Relaxed structures from a DFT study of these cases:
- tricarbonyl(trimethylenemethane)ruthenium adsorbed on a full inhibitor layer of ethanethiol (bound by EtSH → C2H5S* + ½ H2; 6.3 per nm²) on bare Ru(0001)
- the reaction Ru(tmm)(CO)3 → Ru(tmm)(CO)2* + CO* (Ru(tmm)(CO)3 = tricarbonyl(trimethylenemethane)ruthenium) at a full inhibitor layer of ethanethiol (bound by EtSH → C2H5S* + ½ H2; 6.3 per nm²) on bare Ru(0001)
- the reaction Ru(tmm)(CO)3 → C7H5O3Ru* + H* (by C-H scission; Ru(tmm)(CO)3 = tricarbonyl(trimethylenemethane)ruthenium) at a full inhibitor layer of ethanethiol (bound by EtSH → C2H5S* + ½ H2; 6.3 per nm²) on bare Ru(0001)
- the reaction [C2H5S]* + Ru(tmm)(CO)3 → [C2H5S]Ru(tmm)(CO)2* + CO (Ru(tmm)(CO)3 = tricarbonyl(trimethylenemethane)ruthenium) at a full inhibitor layer of ethanethiol (bound by EtSH → C2H5S* + ½ H2; 6.3 per nm²) on bare Ru(0001)
- tricarbonyl(trimethylenemethane)ruthenium adsorbed on a full inhibitor layer of ethanethiol (bound by EtSH → C2H5S* + ½ H2; 6.3 per nm²), less one molecule per cell, on bare Ru(0001)
- the reaction Ru(tmm)(CO)3 → Ru(tmm)(CO)2* + CO* (Ru(tmm)(CO)3 = tricarbonyl(trimethylenemethane)ruthenium) at a full inhibitor layer of ethanethiol (bound by EtSH → C2H5S* + ½ H2; 6.3 per nm²), less one molecule per cell, on bare Ru(0001)
- the reaction Ru(tmm)(CO)3 → C7H5O3Ru* + H* (by C-H scission; Ru(tmm)(CO)3 = tricarbonyl(trimethylenemethane)ruthenium) at a full inhibitor layer of ethanethiol (bound by EtSH → C2H5S* + ½ H2; 6.3 per nm²), less one molecule per cell, on bare Ru(0001)
- the reaction [C2H5S]* + Ru(tmm)(CO)3 → [C2H5S]Ru(tmm)(CO)2* + CO (Ru(tmm)(CO)3 = tricarbonyl(trimethylenemethane)ruthenium) at a full inhibitor layer of ethanethiol (bound by EtSH → C2H5S* + ½ H2; 6.3 per nm²), less one molecule per cell, on bare Ru(0001)

They can include metastable forms and reference structures, such as a clean host or a free molecule. Learned potentials proposed many of the starting structures, and made any amorphous part.

A slab (C27H56O3Ru101S10), relaxed in r2SCAN+rVV10 with the first 50 atoms held:
197
Lattice="13.485 0 0 -6.7425 11.6784 0 0 0 30" pbc="T T F"
Ru 0 1.557 6
Ru 2.697 1.557 6
Ru 5.394 1.557 6
Ru 8.091 1.557 6
Ru 10.788 1.557 6
Ru -1.349 3.893 6
Ru 1.348 3.893 6
Ru 4.045 3.893 6
Ru 6.742 3.893 6
Ru 9.439 3.893 6
Ru -2.697 6.229 6
Ru 0 6.229 6
Ru 2.697 6.229 6
Ru 5.394 6.229 6
Ru 8.091 6.229 6
Ru -4.046 8.564 6
Ru -1.349 8.564 6
Ru 1.348 8.564 6
Ru 4.045 8.564 6
Ru 6.742 8.564 6
Ru -5.394 10.9 6
Ru -2.697 10.9 6
Ru 0 10.9 6
Ru 2.697 10.9 6
Ru 5.394 10.9 6
Ru 1.348 0.779 8.126
Ru 4.045 0.779 8.126
Ru 6.742 0.779 8.126
Ru 9.439 0.779 8.126
Ru 12.136 0.779 8.126
Ru 0 3.114 8.126
Ru 2.697 3.114 8.126
Ru 5.394 3.114 8.126
Ru 8.091 3.114 8.126
Ru 10.788 3.114 8.126
Ru -1.349 5.45 8.126
Ru 1.348 5.45 8.126
Ru 4.045 5.45 8.126
Ru 6.742 5.45 8.126
Ru 9.439 5.45 8.126
Ru -2.697 7.786 8.126
Ru 0 7.786 8.126
Ru 2.697 7.786 8.126
Ru 5.394 7.786 8.126
Ru 8.091 7.786 8.126
Ru -4.046 10.121 8.126
Ru -1.349 10.121 8.126
Ru 1.348 10.121 8.126
Ru 4.045 10.121 8.126
Ru 6.742 10.121 8.126
Ru -0.005 1.548 10.225
Ru 2.696 1.55 10.217
Ru 5.413 1.55 10.219
Ru -1.343 3.896 10.229
Ru 1.352 3.9 10.241
Ru 4.06 3.88 10.221
Ru 6.762 3.881 10.228
Ru 9.425 3.879 10.243
Ru -2.687 6.235 10.227
Ru 0.006 6.223 10.22
Ru 2.688 6.214 10.24
Ru 5.401 6.24 10.232
Ru -1.353 8.557 10.226
Ru 1.359 8.564 10.24
Ru 4.047 8.573 10.21
Ru 6.734 8.573 10.226
Ru -5.405 10.893 10.247
Ru -2.692 10.887 10.227
Ru -0.002 10.906 10.233
Ru 10.784 1.541 10.255
Ru 8.097 1.577 10.297
Ru 8.094 6.245 10.27
Ru -4.063 8.546 10.273
Ru 2.725 10.902 10.298
Ru 5.364 10.893 10.278
Ru 1.393 0.769 12.304
Ru 4.03 0.783 12.27
Ru 12.173 0.804 12.342
Ru 0.003 3.085 12.27
Ru 2.724 3.121 12.278
Ru 5.399 3.09 12.263
Ru 10.822 3.103 12.288
Ru 9.484 5.448 12.281
Ru -1.307 5.458 12.285
Ru 4.056 5.467 12.269
Ru 6.71 5.47 12.297
Ru -2.723 7.782 12.324
Ru -0.012 7.765 12.279
Ru 2.716 7.793 12.279
Ru 5.394 7.789 12.288
Ru -4.042 10.135 12.29
Ru -1.36 10.088 12.286
Ru 1.318 10.083 12.288
Ru 6.729 10.162 12.321
Ru 6.698 0.728 12.363
Ru 9.534 0.752 12.403
Ru 1.405 5.414 12.392
Ru 8.102 3.134 12.646
Ru 8.137 7.762 12.569
Ru 3.94 10.162 12.734
H 8.12 1.509 13.389
S 6.431 4.011 14.023
S 6.591 8.665 13.991
S 2.783 0.152 14.1
S 9.701 4.054 14.093
S 2.91 4.488 14.13
S -0.171 6.367 14.111
S -0.149 10.792 14.073
S -0.277 1.955 14.235
C 3.266 11.443 14.233
S -3.882 7.502 14.349
S 3.441 8.468 14.321
H 2.232 11.2 14.502
H -0.832 4.038 15.199
H 1.212 8.5 15.23
H -4.717 9.558 15.323
H 5.721 10.884 15.345
C 10.641 0.303 15.43
H 5.635 1.782 15.431
H -2.979 9.492 15.372
H 1.844 1.819 15.465
H 11.366 2.878 15.452
C -1.052 3.032 15.543
H -1.971 5.737 15.503
H -1.738 7.469 15.47
H 1.209 3.768 15.566
H 8.256 5.073 15.602
C -1.233 6.522 15.627
H 5.42 6.546 15.623
C 2.198 8.722 15.637
C -3.879 8.91 15.565
C 2.672 1.138 15.655
H 3.599 1.703 15.69
H 4.856 4.215 15.69
C 1.965 4.532 15.708
H 1.466 5.496 15.69
C 5.883 3.861 15.77
C 8.979 4.289 15.808
C 6.323 8.47 15.797
C -0.626 11.053 15.85
H -1.599 11.537 15.766
H 7.164 6.51 15.91
H 2.251 9.778 15.927
C 5.176 11.614 15.928
H 8.786 1.198 16.017
H 8.468 3.349 15.981
H 5.377 8.985 15.96
H 6.841 0.086 16.242
C 5.96 2.438 16.238
C 6.237 7.019 16.171
H -1.189 9.006 16.205
C 9.825 1.099 16.321
H 7.106 9.02 16.318
H 12.553 0.64 16.435
H 6.451 4.549 16.389
H 6.976 2.157 16.513
H 2.365 6.797 16.594
H 10.234 2.006 16.742
C -0.694 9.823 16.718
C 2.577 7.837 16.808
H -5.234 11.418 16.824
C 2.44 0.307 16.895
H 10.135 5.716 16.944
H 0.433 2.301 16.983
C -0.546 2.784 16.961
H 3.208 3.331 17.03
C 2.756 4.322 16.98
C 9.833 4.675 16.993
C -0.545 6.466 16.968
H 3.639 7.919 17.031
C -3.943 8.388 16.989
H 0.293 9.495 17.026
H 5.326 2.275 17.115
H 10.719 4.058 17.123
H 3.542 5.068 17.108
H 0.008 5.542 17.115
H 0.141 7.296 17.106
H 8.73 7.672 17.123
H -3.485 11.285 17.076
H 6.063 6.919 17.246
H -3.015 7.895 17.282
H -1.225 2.159 17.538
H -0.449 3.722 17.509
H -1.258 10.053 17.626
Ru 3.75 11.159 17.632
H 2.038 8.124 17.715
H -4.108 9.21 17.69
H 2.364 0.962 17.769
H 2.078 4.417 17.834
H -1.296 6.522 17.762
H 9.221 4.552 17.892
C 4.682 9.658 18.348
C 2.103 10.885 18.533
O 5.305 8.827 18.853
C 11.147 0.631 18.964
O 1.143 10.794 19.167
O 11.409 1.239 19.91

A slab (C27H56O3Ru101S10), relaxed in r2SCAN+rVV10 with the first 50 atoms held:
197
Lattice="13.485 0 0 -6.7425 11.6784 0 0 0 30" pbc="T T F"
Ru 0 1.557 6
Ru 2.697 1.557 6
Ru 5.394 1.557 6
Ru 8.091 1.557 6
Ru 10.788 1.557 6
Ru -1.349 3.893 6
Ru 1.348 3.893 6
Ru 4.045 3.893 6
Ru 6.742 3.893 6
Ru 9.439 3.893 6
Ru -2.697 6.229 6
Ru 0 6.229 6
Ru 2.697 6.229 6
Ru 5.394 6.229 6
Ru 8.091 6.229 6
Ru -4.046 8.564 6
Ru -1.349 8.564 6
Ru 1.348 8.564 6
Ru 4.045 8.564 6
Ru 6.742 8.564 6
Ru -5.394 10.9 6
Ru -2.697 10.9 6
Ru 0 10.9 6
Ru 2.697 10.9 6
Ru 5.394 10.9 6
Ru 1.348 0.779 8.126
Ru 4.045 0.779 8.126
Ru 6.742 0.779 8.126
Ru 9.439 0.779 8.126
Ru 12.136 0.779 8.126
Ru 0 3.114 8.126
Ru 2.697 3.114 8.126
Ru 5.394 3.114 8.126
Ru 8.091 3.114 8.126
Ru 10.788 3.114 8.126
Ru -1.349 5.45 8.126
Ru 1.348 5.45 8.126
Ru 4.045 5.45 8.126
Ru 6.742 5.45 8.126
Ru 9.439 5.45 8.126
Ru -2.697 7.786 8.126
Ru 0 7.786 8.126
Ru 2.697 7.786 8.126
Ru 5.394 7.786 8.126
Ru 8.091 7.786 8.126
Ru -4.046 10.121 8.126
Ru -1.349 10.121 8.126
Ru 1.348 10.121 8.126
Ru 4.045 10.121 8.126
Ru 6.742 10.121 8.126
Ru -0.005 1.548 10.225
Ru 2.691 1.557 10.224
Ru 5.406 1.555 10.218
Ru -1.346 3.891 10.221
Ru 1.355 3.892 10.232
Ru 4.042 3.89 10.222
Ru 6.763 3.883 10.231
Ru 9.435 3.88 10.229
Ru -2.695 6.238 10.224
Ru 0 6.228 10.219
Ru 2.7 6.223 10.233
Ru 5.396 6.233 10.243
Ru -1.356 8.562 10.226
Ru 1.36 8.571 10.238
Ru 4.046 8.571 10.213
Ru 6.732 8.57 10.233
Ru -2.695 10.888 10.229
Ru -0.004 10.906 10.234
Ru 10.786 1.539 10.257
Ru 8.104 1.573 10.294
Ru 8.081 6.239 10.275
Ru -4.064 8.549 10.271
Ru -5.409 10.895 10.259
Ru 2.724 10.9 10.302
Ru 5.365 10.89 10.286
Ru 5.417 3.104 12.245
Ru 1.393 0.775 12.322
Ru 4.034 0.786 12.271
Ru 12.18 0.805 12.348
Ru 0.017 3.093 12.261
Ru 2.727 3.15 12.307
Ru 10.829 3.101 12.284
Ru 1.354 5.449 12.285
Ru 4.026 5.432 12.3
Ru 9.47 5.446 12.275
Ru -1.321 5.458 12.272
Ru 6.713 5.458 12.305
Ru -2.725 7.787 12.317
Ru -0.018 7.776 12.272
Ru 2.71 7.781 12.282
Ru 5.382 7.775 12.294
Ru -4.043 10.138 12.296
Ru -1.361 10.098 12.294
Ru 1.315 10.082 12.293
Ru 6.729 10.147 12.335
Ru 6.698 0.727 12.354
Ru 9.546 0.74 12.409
Ru 8.111 3.131 12.595
Ru 8.147 7.748 12.569
Ru 3.931 10.142 12.747
H 8.132 1.504 13.348
S 6.595 8.613 13.995
S 2.798 0.168 14.117
S 6.501 3.791 14.096
S 9.703 4.04 14.071
S -0.118 6.33 14.052
S -0.177 10.829 14.105
S -0.231 1.966 14.225
C 3.262 11.42 14.25
S 3.453 4.211 14.278
S 3.42 8.445 14.344
S -3.857 7.497 14.35
H 2.221 11.213 14.521
H -0.882 4.036 15.198
H 5.37 2.127 15.284
H 1.188 8.483 15.269
H -4.696 9.541 15.345
H 5.752 10.815 15.254
C 10.678 0.241 15.436
H 1.323 4.162 15.351
H 2.006 5.775 15.355
H -2.955 9.487 15.369
H 1.929 1.911 15.456
H 7.113 2.006 15.521
C 2.231 4.729 15.542
H -1.945 5.861 15.455
H -1.53 7.563 15.453
C 6.26 2.68 15.572
H 11.438 2.773 15.556
C -0.992 3.017 15.562
H 5.459 6.393 15.568
C -1.129 6.563 15.591
C -3.849 8.899 15.57
C 2.645 1.126 15.695
H 8.152 4.768 15.661
C 2.173 8.739 15.661
H -1.747 11.549 15.721
C 9.038 4.155 15.807
C 6.347 8.335 15.79
H 3.621 1.579 15.864
H 7.199 6.367 15.871
H 2.205 9.809 15.886
C -0.738 11.156 15.855
C 5.238 11.547 15.867
H 8.733 3.137 16.02
H 5.403 8.848 15.98
C 6.267 6.871 16.128
H 6.648 0.274 16.225
H 8.849 1.081 16.207
H 12.647 0.593 16.296
H 7.134 8.869 16.321
C 9.917 1.009 16.403
H -1.204 9.11 16.387
H -5.483 11.444 16.653
H 10.338 1.924 16.799
H 5.417 4.195 16.847
H 10.063 5.777 16.788
H 2.346 6.883 16.763
C -0.703 9.98 16.801
C 2.2 0.28 16.865
C -0.357 2.843 16.932
H 0.715 3.024 16.913
C 6.105 3.357 16.914
C 2.787 4.505 16.936
C 9.888 4.715 16.919
C -0.438 6.394 16.918
C 2.566 7.934 16.886
H 10.843 4.208 17.03
H 0.113 5.458 16.974
C -3.89 8.364 16.99
H 3.082 3.467 17.093
H 3.658 5.136 17.112
H 0.245 7.211 17.128
H 8.778 7.655 17.133
H 3.63 8.03 17.09
H 0.315 9.703 17.06
H -3.792 11.213 17.125
H 6.087 6.754 17.2
H 7.048 3.72 17.318
H -2.961 7.859 17.261
H -0.513 1.859 17.366
H 5.691 2.643 17.632
H -0.79 3.554 17.641
H 2.043 0.918 17.74
H 2.044 4.761 17.697
H -1.19 6.378 17.713
H -4.034 9.179 17.704
H -1.212 10.254 17.729
Ru 3.956 11.096 17.663
H 2.038 8.291 17.774
H 9.34 4.582 17.858
C 4.939 9.618 18.371
C 2.351 10.81 18.641
C 11.415 0.619 18.909
O 5.581 8.805 18.879
O 1.403 10.717 19.292
O 11.73 1.296 19.789

A slab (C20H50Ru100S10), relaxed in r2SCAN+rVV10 with the first 50 atoms held:
180
Lattice="13.485 0 0 -6.7425 11.6784 0 0 0 25" pbc="T T F"
Ru 0 1.557 6
Ru 2.697 1.557 6
Ru 5.394 1.557 6
Ru 8.091 1.557 6
Ru 10.788 1.557 6
Ru -1.349 3.893 6
Ru 1.348 3.893 6
Ru 4.045 3.893 6
Ru 6.742 3.893 6
Ru 9.439 3.893 6
Ru -2.697 6.229 6
Ru 0 6.229 6
Ru 2.697 6.229 6
Ru 5.394 6.229 6
Ru 8.091 6.229 6
Ru -4.046 8.564 6
Ru -1.349 8.564 6
Ru 1.348 8.564 6
Ru 4.045 8.564 6
Ru 6.742 8.564 6
Ru -5.394 10.9 6
Ru -2.697 10.9 6
Ru 0 10.9 6
Ru 2.697 10.9 6
Ru 5.394 10.9 6
Ru 1.348 0.779 8.126
Ru 4.045 0.779 8.126
Ru 6.742 0.779 8.126
Ru 9.439 0.779 8.126
Ru 12.136 0.779 8.126
Ru 0 3.114 8.126
Ru 2.697 3.114 8.126
Ru 5.394 3.114 8.126
Ru 8.091 3.114 8.126
Ru 10.788 3.114 8.126
Ru -1.349 5.45 8.126
Ru 1.348 5.45 8.126
Ru 4.045 5.45 8.126
Ru 6.742 5.45 8.126
Ru 9.439 5.45 8.126
Ru -2.697 7.786 8.126
Ru 0 7.786 8.126
Ru 2.697 7.786 8.126
Ru 5.394 7.786 8.126
Ru 8.091 7.786 8.126
Ru -4.046 10.121 8.126
Ru -1.349 10.121 8.126
Ru 1.348 10.121 8.126
Ru 4.045 10.121 8.126
Ru 6.742 10.121 8.126
Ru 10.783 1.54 10.247
Ru -0.005 1.552 10.229
Ru 2.684 1.563 10.241
Ru 5.403 1.558 10.222
Ru -1.343 3.884 10.234
Ru 4.033 3.893 10.232
Ru 6.76 3.882 10.234
Ru 9.438 3.881 10.229
Ru -2.7 6.235 10.231
Ru 0.003 6.224 10.228
Ru 2.701 6.222 10.243
Ru 5.394 6.225 10.244
Ru -1.35 8.562 10.234
Ru 4.043 8.562 10.242
Ru 6.745 8.557 10.231
Ru -2.692 10.888 10.233
Ru -0.003 10.898 10.229
Ru 5.389 10.896 10.248
Ru 8.1 1.579 10.275
Ru 1.349 3.885 10.261
Ru 8.084 6.233 10.284
Ru -4.06 8.548 10.278
Ru 1.353 8.561 10.255
Ru -5.403 10.897 10.261
Ru 2.694 10.899 10.257
Ru 1.396 0.77 12.343
Ru 4.029 0.796 12.276
Ru 6.731 0.766 12.306
Ru 9.479 0.761 12.299
Ru 12.128 0.762 12.32
Ru -0.016 3.08 12.323
Ru 5.418 3.111 12.251
Ru 10.816 3.088 12.289
Ru 2.723 3.155 12.343
Ru 1.343 5.445 12.312
Ru 4.029 5.436 12.32
Ru 6.72 5.449 12.303
Ru 9.462 5.44 12.296
Ru -1.323 5.453 12.275
Ru -2.715 7.793 12.32
Ru -0.022 7.788 12.298
Ru 2.724 7.805 12.317
Ru 5.4 7.755 12.295
Ru -4.026 10.139 12.302
Ru -1.35 10.11 12.297
Ru 1.344 10.117 12.307
Ru 3.996 10.14 12.346
Ru 6.728 10.137 12.312
Ru 8.095 3.078 12.561
Ru 8.161 7.739 12.596
S -0.056 6.258 14.035
S 6.6 8.618 14.006
S 2.835 0.179 14.141
S 9.67 3.946 14.063
S -0.104 10.901 14.057
S -0.341 1.668 14.189
S 6.518 3.634 14.152
S 3.468 4.263 14.313
S 3.456 8.839 14.278
S -3.803 7.476 14.364
H 10.511 0.517 15.11
H 5.412 1.842 15.194
H 1.977 2.037 15.375
H 11.426 2.792 15.415
H 2.152 5.974 15.379
H 1.334 8.729 15.355
H -4.717 9.477 15.382
H -2.977 9.49 15.392
H 7.155 1.749 15.457
C 6.285 2.4 15.527
H 1.385 4.384 15.517
H -1.105 4.766 15.521
H -1.903 6.337 15.453
H 5.514 6.345 15.514
C 2.329 4.923 15.607
C -0.942 5.84 15.603
C -3.843 8.865 15.587
C 2.255 9.25 15.609
H 2.066 10.324 15.585
C 2.529 1.153 15.694
C 12.041 1.928 15.654
H -1.762 11.367 15.666
C 9.143 3.793 15.848
H 8.149 4.233 15.819
H 7.255 6.326 15.788
C 6.376 8.295 15.804
H -1.042 8.811 15.84
C -0.758 10.959 15.805
C 11.196 0.706 15.944
H 9.052 2.718 16.018
H 5.425 8.785 16.01
H 3.511 1.461 16.058
C 6.322 6.812 16.083
H 5.07 11.488 16.058
H 6.59 0.006 16.347
H 7.169 8.814 16.339
H -5.905 11.634 16.288
H -0.771 2.174 16.482
C -0.786 9.626 16.521
C 1.767 0.339 16.717
H 10.067 5.541 16.702
H 0.36 7.107 16.803
H 10.616 0.847 16.864
C 6.088 2.999 16.902
H 5.365 3.81 16.867
C 9.965 4.479 16.914
C -0.281 6.232 16.912
H 3.12 7.749 16.916
C 2.824 8.801 16.945
H 10.956 4.046 17.045
C 2.959 4.752 16.977
H 3.913 5.28 17.031
C -3.842 8.288 16.99
H 0.171 9.402 16.98
H 8.81 7.598 17.142
H -4.385 11.173 17.074
H 3.138 3.7 17.209
H 6.156 6.636 17.152
H -2.92 7.738 17.189
H 3.702 9.392 17.217
H 7.012 3.382 17.333
H 0.324 5.422 17.312
H -1.535 9.657 17.315
H 1.516 0.965 17.579
H 5.698 2.235 17.583
H -1.045 6.474 17.657
H 2.09 8.923 17.747
H -3.92 9.08 17.741
H 2.314 5.166 17.756
H 9.434 4.378 17.867

A slab (C27H56O3Ru101S10, net moment 0.8 μB), relaxed in r2SCAN+rVV10 with the first 50 atoms held:
197
Lattice="13.485 0 0 -6.7425 11.6784 0 0 0 30" pbc="T T F"
Ru 0 1.557 6
Ru 2.697 1.557 6
Ru 5.394 1.557 6
Ru 8.091 1.557 6
Ru 10.788 1.557 6
Ru -1.349 3.893 6
Ru 1.348 3.893 6
Ru 4.045 3.893 6
Ru 6.742 3.893 6
Ru 9.439 3.893 6
Ru -2.697 6.229 6
Ru 0 6.229 6
Ru 2.697 6.229 6
Ru 5.394 6.229 6
Ru 8.091 6.229 6
Ru -4.046 8.564 6
Ru -1.349 8.564 6
Ru 1.348 8.564 6
Ru 4.045 8.564 6
Ru 6.742 8.564 6
Ru -5.394 10.9 6
Ru -2.697 10.9 6
Ru 0 10.9 6
Ru 2.697 10.9 6
Ru 5.394 10.9 6
Ru 1.348 0.779 8.126
Ru 4.045 0.779 8.126
Ru 6.742 0.779 8.126
Ru 9.439 0.779 8.126
Ru 12.136 0.779 8.126
Ru 0 3.114 8.126
Ru 2.697 3.114 8.126
Ru 5.394 3.114 8.126
Ru 8.091 3.114 8.126
Ru 10.788 3.114 8.126
Ru -1.349 5.45 8.126
Ru 1.348 5.45 8.126
Ru 4.045 5.45 8.126
Ru 6.742 5.45 8.126
Ru 9.439 5.45 8.126
Ru -2.697 7.786 8.126
Ru 0 7.786 8.126
Ru 2.697 7.786 8.126
Ru 5.394 7.786 8.126
Ru 8.091 7.786 8.126
Ru -4.046 10.121 8.126
Ru -1.349 10.121 8.126
Ru 1.348 10.121 8.126
Ru 4.045 10.121 8.126
Ru 6.742 10.121 8.126
Ru -0.005 1.548 10.226
Ru 2.691 1.558 10.224
Ru 5.406 1.554 10.219
Ru -1.346 3.891 10.222
Ru 1.354 3.892 10.233
Ru 4.042 3.89 10.222
Ru 6.763 3.883 10.232
Ru 9.436 3.88 10.229
Ru -2.695 6.238 10.225
Ru -0.001 6.228 10.219
Ru 2.7 6.223 10.233
Ru 5.396 6.232 10.243
Ru -1.356 8.562 10.226
Ru 1.36 8.571 10.239
Ru 4.046 8.571 10.213
Ru 6.732 8.57 10.233
Ru -2.695 10.888 10.229
Ru -0.004 10.906 10.235
Ru 10.787 1.541 10.256
Ru 8.102 1.575 10.296
Ru 8.081 6.239 10.275
Ru -4.065 8.549 10.271
Ru -5.409 10.894 10.258
Ru 2.723 10.899 10.299
Ru 5.365 10.889 10.287
Ru 5.415 3.104 12.245
Ru 1.394 0.774 12.319
Ru 4.032 0.786 12.271
Ru 12.18 0.806 12.347
Ru 0.015 3.092 12.264
Ru 10.828 3.102 12.285
Ru 2.726 3.15 12.308
Ru 1.353 5.449 12.285
Ru 4.025 5.433 12.3
Ru 9.469 5.447 12.276
Ru -1.322 5.458 12.272
Ru 6.712 5.459 12.305
Ru -2.725 7.787 12.317
Ru -0.019 7.776 12.272
Ru 2.71 7.781 12.283
Ru 5.382 7.775 12.294
Ru -4.044 10.138 12.295
Ru -1.361 10.099 12.294
Ru 1.314 10.081 12.292
Ru 6.729 10.147 12.335
Ru 6.697 0.728 12.355
Ru 9.543 0.738 12.404
Ru 8.107 3.133 12.594
Ru 8.146 7.749 12.571
Ru 3.932 10.143 12.739
H 8.14 1.501 13.347
S 6.594 8.612 13.995
S 2.795 0.17 14.118
S 6.497 3.791 14.097
S 9.699 4.039 14.072
S -0.12 6.33 14.051
S -0.181 10.831 14.108
S -0.233 1.963 14.232
C 3.248 11.427 14.234
S 3.449 4.217 14.279
S 3.423 8.449 14.346
S -3.857 7.496 14.351
H 2.219 11.186 14.52
H -0.899 4.032 15.2
H 5.744 10.832 15.22
H 5.366 2.125 15.282
H 1.194 8.471 15.274
H -4.69 9.542 15.345
C 10.665 0.247 15.425
H 1.316 4.186 15.353
H 2.015 5.793 15.359
H -2.95 9.485 15.366
H 1.927 1.916 15.454
H 7.109 2.005 15.519
C 2.23 4.744 15.544
H -1.942 5.866 15.462
H -1.526 7.569 15.455
C 6.256 2.679 15.571
H 11.428 2.763 15.563
C -1.002 3.012 15.565
H 5.46 6.395 15.573
C -1.125 6.568 15.592
C -3.844 8.899 15.569
C 2.644 1.132 15.693
H 8.146 4.764 15.662
C 2.175 8.748 15.662
H -1.759 11.543 15.722
C 9.033 4.153 15.807
C 6.35 8.337 15.793
C 5.218 11.542 15.845
H 3.62 1.587 15.862
H 7.199 6.368 15.877
H 2.184 9.82 15.871
C -0.746 11.159 15.857
H 8.73 3.135 16.021
H 5.409 8.852 15.983
C 6.268 6.873 16.132
H 6.632 0.284 16.225
H 8.829 1.063 16.192
H 12.606 0.56 16.347
H 7.141 8.869 16.32
C 9.894 0.99 16.398
H -1.2 9.113 16.402
H -5.481 11.449 16.652
H 10.311 1.895 16.822
H 5.41 4.19 16.847
H 10.065 5.775 16.781
H 2.383 6.905 16.783
C -0.702 9.987 16.809
C 2.2 0.287 16.864
C -0.362 2.843 16.933
H 0.713 3.008 16.906
C 6.1 3.354 16.913
C 2.783 4.512 16.938
C 9.882 4.715 16.92
C -0.428 6.401 16.917
C 2.579 7.963 16.897
H 10.832 4.202 17.04
H 0.121 5.465 16.973
C -3.884 8.366 16.99
H 3.073 3.471 17.091
H 3.658 5.137 17.117
H 0.258 7.217 17.121
H 8.781 7.661 17.136
H 3.641 8.082 17.105
H 0.318 9.717 17.065
H -3.79 11.221 17.125
H 6.087 6.756 17.205
H 7.042 3.719 17.318
H -2.958 7.856 17.259
H -0.527 1.863 17.375
H 5.687 2.638 17.631
H -0.781 3.565 17.639
H 2.043 0.925 17.739
H 2.041 4.768 17.699
H -1.176 6.39 17.717
H -4.022 9.182 17.704
H -1.209 10.263 17.738
Ru 3.963 11.106 17.697
H 2.039 8.315 17.78
H 9.327 4.595 17.857
C 4.971 9.653 18.416
C 2.375 10.828 18.689
O 5.619 8.836 18.907
C 11.415 0.652 18.953
O 1.421 10.717 19.327
O 11.719 1.322 19.841
